Relaxed structures: AgMg(110) on NbN(001) (rock salt structure)

The metal film is strained to fit the substrate, and the learned potential PET-MAD placed it. DFT then relaxed the substrate's upper half and the film's two nearest planes, with the rest of the film rigid.

The interface (16 Ag, 16 Mg, 24 N and 24 Nb atoms), relaxed in r2SCAN+rVV10:
80
Lattice="3.1134 3.1134 0 -9.3404 9.3404 0 0 0 27.5774" pbc="T T F"
N 1.54 1.564 5.5
N -1.573 4.677 5.5
N 1.54 4.677 5.5
N -4.687 7.791 5.5
N -1.573 7.791 5.5
N -4.687 10.904 5.5
Nb -0.018 3.12 5.794
Nb 3.095 3.12 5.794
Nb -3.132 6.233 5.794
Nb -0.018 6.233 5.794
Nb -6.245 9.346 5.794
Nb -3.132 9.346 5.794
N 0 0 7.846
Nb -1.557 1.557 7.847
Nb 1.557 1.557 7.847
N -3.113 3.114 7.846
N 0 3.114 7.846
Nb -4.67 4.67 7.847
Nb -1.557 4.67 7.847
N -6.227 6.227 7.846
N -3.113 6.227 7.846
Nb -7.784 7.784 7.847
Nb -4.67 7.784 7.847
N -6.227 9.34 7.846
N 1.465 1.479 10.036
N -1.438 1.672 10.043
N -1.634 4.582 10.034
N -4.57 4.754 10.04
N -4.775 7.683 10.023
N -7.698 7.877 10.04
Nb 3.025 3.052 10.14
Nb -0.057 6.136 10.135
Nb -3.204 9.247 10.13
Nb 0.105 3.221 10.163
Nb -3.036 6.306 10.18
Nb -6.154 9.421 10.182
Nb 1.553 4.656 12.216
Nb -1.561 4.823 12.193
Nb -1.616 7.679 12.21
Nb -4.614 7.819 12.161
Nb -7.638 10.909 12.195
Nb -4.781 10.863 12.213
N 0.043 0.08 12.298
N 0.005 3.13 12.298
N -3.041 3.152 12.284
N -6.217 6.25 12.282
N -3.223 6.193 12.404
N -6.247 9.238 12.399
Mg -3.565 6.235 14.653
Mg -6.146 8.812 14.652
Ag -3.325 9.05 14.921
Mg 0.9 1.68 15.139
Mg -1.312 3.894 15.08
Ag -0.935 6.642 15.074
Ag -5.701 11.413 15.118
Ag 1.357 4.358 15.243
Ag -4.865 7.484 16.992
Ag -2.574 5.199 17.28
Mg -2.161 7.908 17.308
Ag -7.141 9.771 17.308
Mg -4.435 10.184 17.327
Ag -0.183 2.841 17.431
Mg 0.178 5.577 17.434
Mg 2.563 3.192 17.452
Mg 0.999 1.669 19.698
Mg -1.337 4.005 19.698
Ag 1.388 4.394 19.698
Mg -3.672 6.34 19.698
Ag -0.947 6.729 19.698
Mg -6.007 8.675 19.698
Ag -3.282 9.064 19.698
Ag -5.618 11.399 19.698
Ag -0.169 2.837 22.023
Mg 2.555 3.226 22.023
Ag -2.504 5.172 22.023
Mg 0.22 5.561 22.023
Ag -4.839 7.507 22.023
Mg -2.115 7.896 22.023
Ag -7.174 9.842 22.023
Mg -4.45 10.231 22.023

The substrate's slab alone (24 N and 24 Nb atoms), relaxed in r2SCAN+rVV10:
48
Lattice="3.1134 3.1134 0 -9.3404 9.3404 0 0 0 27.5774" pbc="T T F"
N 1.54 1.564 5.5
N -1.573 4.677 5.5
N 1.54 4.677 5.5
N -4.687 7.791 5.5
N -1.573 7.791 5.5
N -4.687 10.904 5.5
Nb -0.018 3.12 5.794
Nb 3.095 3.12 5.794
Nb -3.132 6.233 5.794
Nb -0.018 6.233 5.794
Nb -6.245 9.346 5.794
Nb -3.132 9.346 5.794
N 0 0 7.846
Nb -1.557 1.557 7.847
Nb 1.557 1.557 7.847
N -3.113 3.114 7.846
N 0 3.114 7.846
Nb -4.67 4.67 7.847
Nb -1.557 4.67 7.847
N -6.227 6.227 7.846
N -3.113 6.227 7.846
Nb -7.784 7.784 7.847
Nb -4.67 7.784 7.847
N -6.227 9.34 7.846
N -1.413 1.565 10.035
N 1.397 1.562 10.036
N -4.528 4.677 10.036
N -1.719 4.671 10.037
N -7.64 7.79 10.035
N -4.83 7.785 10.036
Nb -0.007 3.271 10.137
Nb -0.01 6.079 10.136
Nb -3.122 6.381 10.136
Nb -3.126 9.195 10.136
Nb -6.235 9.495 10.133
Nb -6.236 12.309 10.132
Nb -1.543 4.684 12.112
Nb 1.528 4.675 12.111
Nb -4.649 7.787 12.111
Nb -1.581 7.775 12.111
Nb -7.76 10.899 12.111
Nb -4.702 10.901 12.11
N -0.004 0.02 12.402
N -3.113 3.13 12.408
N -0.007 3.107 12.399
N -6.229 6.24 12.398
N -3.124 6.216 12.406
N -6.232 9.327 12.401

The substrate's slab alone (24 N and 24 Nb atoms), relaxed in r2SCAN+rVV10:
48
Lattice="3.1134 3.1134 0 -9.3404 9.3404 0 0 0 27.5774" pbc="T T F"
N 1.54 1.564 5.5
N -1.573 4.677 5.5
N 1.54 4.677 5.5
N -4.687 7.791 5.5
N -1.573 7.791 5.5
N -4.687 10.904 5.5
Nb -0.018 3.12 5.794
Nb 3.095 3.12 5.794
Nb -3.132 6.233 5.794
Nb -0.018 6.233 5.794
Nb -6.245 9.346 5.794
Nb -3.132 9.346 5.794
N 0 0 7.846
Nb -1.557 1.557 7.847
Nb 1.557 1.557 7.847
N -3.113 3.114 7.846
N 0 3.114 7.846
Nb -4.67 4.67 7.847
Nb -1.557 4.67 7.847
N -6.227 6.227 7.846
N -3.113 6.227 7.846
Nb -7.784 7.784 7.847
Nb -4.67 7.784 7.847
N -6.227 9.34 7.846
N 1.546 1.56 10.039
N -1.567 4.674 10.039
N 1.546 4.674 10.039
N -4.681 7.787 10.039
N -1.567 7.787 10.039
N -4.681 10.901 10.039
Nb -0.01 3.117 10.165
Nb 3.103 3.117 10.165
Nb -3.124 6.23 10.165
Nb -0.01 6.23 10.165
Nb -6.237 9.344 10.165
Nb -3.124 9.344 10.165
Nb -1.557 1.558 12.127
Nb 1.556 1.558 12.127
Nb -4.671 4.671 12.127
Nb -1.557 4.671 12.127
Nb -7.784 7.784 12.127
Nb -4.671 7.785 12.127
N -0.002 3.115 12.431
N 3.112 3.114 12.431
N -3.115 6.228 12.431
N -0.002 6.228 12.431
N -6.229 9.341 12.431
N -3.115 9.341 12.431

The strained film alone (16 Ag and 16 Mg atoms), relaxed in r2SCAN+rVV10:
32
Lattice="3.1134 3.1134 0 -9.3404 9.3404 0 0 0 27.5774" pbc="T T F"
Mg 0.801 1.428 14.345
Mg -1.534 3.763 14.345
Mg -3.869 6.099 14.345
Mg -6.204 8.434 14.345
Ag 1.191 4.152 14.727
Ag -1.144 6.488 14.727
Ag -3.479 8.823 14.727
Ag -5.814 11.158 14.727
Ag -0.368 2.596 16.809
Ag -2.704 4.931 16.809
Ag -5.039 7.266 16.809
Ag -7.374 9.602 16.809
Mg 2.357 2.984 16.965
Mg 0.022 5.319 16.965
Mg -2.313 7.654 16.965
Mg -4.649 9.989 16.965
Mg 0.799 1.426 19.252
Mg -1.536 3.762 19.252
Ag 1.188 4.151 19.252
Mg -3.871 6.097 19.252
Ag -1.147 6.486 19.252
Mg -6.206 8.432 19.252
Ag -3.482 8.821 19.252
Ag -5.817 11.156 19.252
Ag -0.369 2.594 21.577
Mg 2.356 2.983 21.577
Ag -2.704 4.929 21.577
Mg 0.021 5.318 21.577
Ag -5.039 7.264 21.577
Mg -2.314 7.653 21.577
Ag -7.374 9.599 21.577
Mg -4.649 9.988 21.577
